Relaxed crystal structures

K3Au3Br8 (C2/c), relaxed in r2SCAN+rVV10:
{"group": "C2/c", "cell": {"a": 11.925, "b": 7.774, "c": 18.518, "beta": 99.47}, "sites": [["K", "4e", 0, 0.0335, 0.25], ["K", "8f", 0.1833, 0.4856, 0.0783], ["Au", "4a", 0, 0, 0], ["Au", "8f", 0.1036, 0.51, 0.3032], ["Br", "8f", 0.0183, 0.2743, 0.8725], ["Br", "8f", 0.0712, 0.2294, 0.4252], ["Br", "8f", 0.1951, 0.0437, 0.0697], ["Br", "8f", 0.2101, 0.3024, 0.243]]}

KAu (Pm-3m), relaxed in r2SCAN+rVV10:
{"group": "Pm-3m", "cell": {"a": 3.867}, "sites": [["K", "1a", 0, 0, 0], ["Au", "1b", 0.5, 0.5, 0.5]]}

Cs3KAu4 (P4/mmm), relaxed in r2SCAN+rVV10:
{"group": "P4/mmm", "cell": {"a": 4.135, "c": 16.222}, "sites": [["K", "1a", 0, 0, 0], ["Cs", "2g", 0, 0, 0.2371], ["Cs", "1b", 0, 0, 0.5], ["Au", "2h", 0.5, 0.5, 0.0953], ["Au", "2h", 0.5, 0.5, 0.369]]}

CsKAu2 (Pmmn), relaxed in r2SCAN+rVV10:
{"group": "Pmmn", "origin": 2, "cell": {"a": 4.675, "b": 4.842, "c": 12.21}, "sites": [["K", "2a", 0.25, 0.25, 0.8966], ["Cs", "2b", 0.25, 0.75, 0.6079], ["Au", "2a", 0.25, 0.25, 0.1712], ["Au", "2b", 0.25, 0.75, 0.2977]]}

Cs3KAu2Br2 (P4/mmm), relaxed in r2SCAN+rVV10:
{"group": "P4/mmm", "cell": {"a": 4.185, "c": 16.333}, "sites": [["K", "1a", 0, 0, 0], ["Cs", "2g", 0, 0, 0.2366], ["Cs", "1b", 0, 0, 0.5], ["Au", "2h", 0.5, 0.5, 0.0934], ["Br", "2h", 0.5, 0.5, 0.368]]}

Rb4KAu2Br3 (P4/mmm), relaxed in r2SCAN+rVV10:
{"group": "P4/mmm", "cell": {"a": 4.048, "c": 19.942}, "sites": [["K", "1a", 0, 0, 0], ["Rb", "2g", 0, 0, 0.1936], ["Rb", "2g", 0, 0, 0.3975], ["Au", "2h", 0.5, 0.5, 0.0837], ["Br", "2h", 0.5, 0.5, 0.295], ["Br", "1d", 0.5, 0.5, 0.5]]}

Cs4KAu3Cl2 (P4mm), relaxed in r2SCAN+rVV10:
{"group": "P4mm", "cell": {"a": 4.099, "c": 20.271}, "sites": [["K", "1a", 0, 0, 0], ["Cs", "1a", 0, 0, 0.1912], ["Cs", "1a", 0, 0, 0.4061], ["Cs", "1a", 0, 0, 0.6061], ["Cs", "1a", 0, 0, 0.8064], ["Au", "1b", 0.5, 0.5, 0.0778], ["Au", "1b", 0.5, 0.5, 0.2972], ["Au", "1b", 0.5, 0.5, 0.9228], ["Cl", "1b", 0.5, 0.5, 0.5057], ["Cl", "1b", 0.5, 0.5, 0.7067]]}

Cs4KAu4Br (P4/mmm), relaxed in r2SCAN+rVV10:
{"group": "P4/mmm", "cell": {"a": 4.163, "c": 20.514}, "sites": [["K", "1a", 0, 0, 0], ["Cs", "2g", 0, 0, 0.1866], ["Cs", "2g", 0, 0, 0.3954], ["Au", "2h", 0.5, 0.5, 0.0747], ["Au", "2h", 0.5, 0.5, 0.2895], ["Br", "1d", 0.5, 0.5, 0.5]]}

Cs6K2Au5Br3 (P4/mmm), relaxed in r2SCAN+rVV10:
{"group": "P4/mmm", "cell": {"a": 4.175, "c": 32.553}, "sites": [["Au", "1c", 0.5, 0.5, 0], ["Cs", "2g", 0, 0, 0.0651], ["Au", "2h", 0.5, 0.5, 0.1354], ["K", "2g", 0, 0, 0.1826], ["Au", "2h", 0.5, 0.5, 0.2292], ["Cs", "2g", 0, 0, 0.3013], ["Br", "2h", 0.5, 0.5, 0.3673], ["Cs", "2g", 0, 0, 0.4337], ["Br", "1d", 0.5, 0.5, 0.5]]}

Cs3KAu2Br2 (P4/mmm), relaxed in r2SCAN+rVV10:
{"group": "P4/mmm", "cell": {"a": 4.186, "c": 32.609}, "sites": [["Cs", "1a", 0, 0, 0], ["Au", "2h", 0.5, 0.5, 0.0706], ["K", "2g", 0, 0, 0.1175], ["Au", "2h", 0.5, 0.5, 0.164], ["Cs", "2g", 0, 0, 0.2359], ["Br", "2h", 0.5, 0.5, 0.3017], ["Cs", "2g", 0, 0, 0.3678], ["Br", "2h", 0.5, 0.5, 0.4339], ["Cs", "1b", 0, 0, 0.5]]}
